Relaxed point defects in CaPtSn (Pnma)

Each is one defect in a periodic cell, named by the atoms that it adds and removes. Nearby atoms may have rearranged, and its site needn't be the most stable one. Unless it was free, the lattice is the bulk crystal's, which may come from another functional.

One interstitial H atom (Ca8HPt8Sn8), relaxed in r2SCAN with the lattice free:
25
Lattice="7.3283 4.6145 -0.0479 -14.6566 0 0.0958 -7.3809 -9.229 8.0205" pbc="T T T"
Sn 1.215 1.174 0.645
Sn -6.113 1.191 0.693
Pt -8.896 1.178 0.94
Pt -1.567 1.187 0.892
Ca -3.849 -1.124 1.581
Ca -11.146 -1.124 1.655
Ca -7.46 -1.124 2.508
Ca -0.115 -1.124 2.58
Pt -12.56 -3.436 3.299
Pt -5.231 -3.427 3.251
Sn -2.466 -3.403 3.439
Sn -9.794 -3.461 3.487
Sn -4.945 -1.124 4.684
Sn 2.452 -1.124 4.669
H -7.803 -1.124 4.763
Pt -9.442 -1.124 4.891
Pt -2.15 -1.124 4.868
Ca -14.568 -3.441 5.628
Ca -7.239 -3.422 5.58
Ca -3.592 -3.442 6.541
Ca -10.92 -3.421 6.589
Pt -13.177 -5.739 7.309
Pt -5.89 -5.739 7.26
Sn -8.67 -5.739 7.481
Sn -15.967 -5.739 7.6
